Relaxed crystal structures

Mn2AgAu (I4/mmm), relaxed in r2SCAN:
{"group": "I4/mmm", "cell": {"a": 4.642, "c": 6.115}, "sites": [["Mn", "4d", 0, 0.5, 0.25], ["Ag", "2a", 0, 0, 0], ["Au", "2b", 0, 0, 0.5]]}

Mn2AuZn (Fm-3m), relaxed in r2SCAN:
{"group": "Fm-3m", "cell": {"a": 6.279}, "sites": [["Mn", "8c", 0.25, 0.25, 0.25], ["Zn", "4a", 0, 0, 0], ["Au", "4b", 0.5, 0.5, 0.5]]}

Mn2PdAu (I4/mmm), relaxed in r2SCAN:
{"group": "I4/mmm", "cell": {"a": 4.686, "c": 5.682}, "sites": [["Mn", "4d", 0, 0.5, 0.25], ["Pd", "2a", 0, 0, 0], ["Au", "2b", 0, 0, 0.5]]}
